Relaxed structures: P4/mmm Ba2Nb5O9(001) on Fm-3m Cu(100)

2 cells of Ba2Nb5O9(001) on 5 of Cu(100), with [1-10] along [01-3]; the film is strained by −4.3% and −4.3% in the plane and +3.0% along its normal. The learned potential PET-MAD placed the film on the substrate, for up to three pairs of terminations. DFT then relaxed up to 6 Å on each side of the interface, with the rest of the substrate held and the rest of the film rigid, and the same atoms of each slab alone.

The interface (4 Ba, 35 Cu, 10 Nb and 18 O atoms), relaxed in r2SCAN+rVV10:
67
Lattice="2.5239 5.0479 0 -5.0479 2.5239 0 0 0 38.4" pbc="T T F"
Cu -2.524 2.523 7.543
Cu 0 2.523 7.543
Cu -2.524 5.047 7.543
Cu 0 5.047 7.543
Cu -2.524 7.57 7.543
Cu -1.263 1.261 9.261
Cu -3.787 3.784 9.261
Cu -1.263 3.784 9.261
Cu 1.261 3.784 9.261
Cu -1.263 6.308 9.261
Cu 0.001 0.001 11.039
Cu -2.523 2.525 11.039
Cu 0.001 2.525 11.039
Cu -2.523 5.049 11.039
Cu 0.001 5.049 11.039
Cu -1.262 1.262 12.793
Cu -3.786 3.786 12.793
Cu -1.262 3.786 12.793
Cu 1.262 3.786 12.793
Cu -1.262 6.31 12.793
Cu 0 0 14.602
Cu -2.525 2.538 14.573
Cu -0.014 2.522 14.573
Cu -2.51 5.049 14.574
Cu 0.002 5.034 14.574
Cu -1.3 1.288 16.349
Cu 1.237 3.748 16.348
Cu -3.761 3.824 16.348
Cu -1.222 6.286 16.348
Cu -1.262 3.785 16.42
Cu 0 0 17.919
Cu -0.043 2.457 18.159
Cu -2.591 2.57 18.159
Cu 0.066 5.005 18.154
Cu -2.48 5.115 18.153
Nb -5.039 2.534 20.515
Nb -1.254 3.797 20.479
O -0.489 1.948 20.572
O -3.1 3.031 20.573
O 0.596 4.555 20.575
O -2.014 5.644 20.577
Nb -0.615 1.902 22.66
Nb -3.146 3.158 22.662
Nb 0.64 4.433 22.662
Nb -1.889 5.688 22.664
O -2.514 1.271 22.788
O -3.776 5.057 22.789
O -0.611 1.906 24.847
Nb -5.038 2.533 24.764
O -3.141 3.154 24.848
Nb -1.252 3.795 24.766
O 0.637 4.436 24.849
O -1.893 5.685 24.849
Ba -2.512 1.273 26.827
Ba -3.774 5.059 26.827
O -5.04 2.534 26.961
O -1.254 3.796 26.961
O -0.622 1.902 29.004
Nb -5.037 2.534 28.98
O -3.145 3.166 29.005
Nb -1.251 3.796 28.98
O 0.641 4.428 29.005
O -1.883 5.688 29.004
Ba -2.509 1.274 30.997
O -5.04 2.53 31.026
O -1.254 3.792 31.026
Ba -3.771 5.06 30.997

The strained slab of P4/mmm Ba2Nb5O9(001) alone (4 Ba, 10 Nb and 18 O atoms), relaxed in r2SCAN+rVV10:
32
Lattice="2.5239 5.0479 0 -5.0479 2.5239 0 0 0 24" pbc="T T F"
O -0.62 1.903 6.787
O -3.145 3.166 6.787
O 0.641 4.426 6.787
O -1.884 5.689 6.787
Nb -5.037 2.535 6.878
Nb -1.252 3.797 6.878
Nb -0.621 1.903 8.875
Nb -3.145 3.165 8.874
Nb 0.641 4.427 8.874
Nb -1.883 5.689 8.875
O -2.514 1.272 9.027
O -3.776 5.058 9.026
Nb -5.038 2.534 10.995
Nb -1.252 3.796 10.995
O -0.62 1.903 11.061
O -3.145 3.165 11.061
O 0.641 4.427 11.061
O -1.882 5.689 11.061
Ba -2.512 1.272 13.037
Ba -3.774 5.058 13.037
O -5.04 2.533 13.172
O -1.254 3.795 13.172
O -0.621 1.902 15.214
Nb -5.037 2.533 15.191
O -3.145 3.165 15.215
Nb -1.251 3.795 15.191
O 0.641 4.427 15.215
O -1.883 5.688 15.214
Ba -2.509 1.273 17.207
O -5.04 2.53 17.236
O -1.254 3.791 17.236
Ba -3.771 5.059 17.207

The interface (4 Ba, 35 Cu, 10 Nb and 18 O atoms), relaxed in r2SCAN+rVV10:
67
Lattice="2.5239 5.0479 0 -5.0479 2.5239 0 0 0 38.4" pbc="T T F"
Cu -2.524 2.523 7.087
Cu 0 2.523 7.087
Cu -2.524 5.047 7.087
Cu 0 5.047 7.087
Cu -2.524 7.57 7.087
Cu -1.263 1.261 8.805
Cu -3.787 3.784 8.805
Cu -1.263 3.784 8.805
Cu 1.261 3.784 8.805
Cu -1.263 6.308 8.805
Cu 0.001 0.001 10.583
Cu -2.523 2.525 10.583
Cu 0.001 2.525 10.583
Cu -2.523 5.049 10.583
Cu 0.001 5.049 10.583
Cu -1.262 1.262 12.337
Cu -3.786 3.786 12.337
Cu -1.262 3.786 12.337
Cu 1.262 3.786 12.337
Cu -1.262 6.31 12.337
Cu 0 0.002 14.122
Cu -2.523 2.523 14.121
Cu -0.001 2.523 14.121
Cu -2.523 5.047 14.125
Cu 0.002 5.048 14.122
Cu -1.262 1.265 15.909
Cu -3.792 3.781 15.893
Cu -1.257 3.774 15.894
Cu 1.256 3.793 15.888
Cu -1.25 6.314 15.888
Cu -0.008 5.048 17.647
Cu -2.523 5.05 17.578
Cu -2.522 7.559 17.637
Cu -2.523 2.531 17.665
Cu 0.012 2.524 17.66
Ba -1.07 1.073 20.63
Ba -2.326 4.859 20.643
O -3.586 2.34 21.004
O 0.192 3.59 21.004
Nb -3.59 2.335 22.909
Nb 0.196 3.595 22.909
O 0.823 1.702 22.968
O -1.698 2.969 22.968
O 2.09 4.223 22.96
O -0.432 5.49 22.961
Ba -1.066 1.072 25.043
O -3.591 2.332 24.983
O 0.197 3.598 24.983
Ba -2.328 4.858 25.043
O 0.827 1.702 27.082
O -1.697 2.965 27.082
O 2.089 4.227 27.082
O -0.435 5.488 27.082
Nb -3.589 2.334 27.161
Nb 0.197 3.596 27.161
O -1.065 1.071 29.101
O -2.327 4.857 29.101
Nb 0.831 1.696 29.269
Nb -1.695 2.965 29.27
Nb 2.091 4.227 29.27
Nb -0.431 5.482 29.269
Nb -3.587 2.34 31.27
Nb 0.199 3.602 31.27
O 0.826 1.706 31.378
O -1.697 2.969 31.372
O 2.089 4.231 31.372
O -0.435 5.492 31.378

The strained slab of P4/mmm Ba2Nb5O9(001) alone (4 Ba, 10 Nb and 18 O atoms), relaxed in r2SCAN+rVV10:
32
Lattice="2.5239 5.0479 0 -5.0479 2.5239 0 0 0 24" pbc="T T F"
Ba -1.063 1.073 6.732
Ba -2.325 4.859 6.732
O -3.589 2.333 6.805
O 0.197 3.595 6.805
O 0.828 1.702 8.788
Nb -3.588 2.334 8.808
O -1.695 2.966 8.789
Nb 0.198 3.596 8.808
O 2.091 4.225 8.789
O -0.432 5.489 8.789
O -3.588 2.334 10.838
O 0.198 3.595 10.838
Ba -1.064 1.071 10.976
Ba -2.326 4.857 10.976
O 0.829 1.701 12.943
O -1.695 2.964 12.944
O 2.091 4.226 12.944
O -0.433 5.487 12.943
Nb -3.588 2.333 13.022
Nb 0.198 3.595 13.022
O -1.063 1.07 14.963
O -2.325 4.856 14.963
Nb 0.833 1.695 15.131
Nb -1.693 2.963 15.131
Nb 2.093 4.225 15.131
Nb -0.429 5.481 15.131
Nb -3.586 2.339 17.131
Nb 0.2 3.601 17.131
O 0.828 1.705 17.24
O -1.695 2.967 17.233
O 2.091 4.229 17.233
O -0.434 5.491 17.24
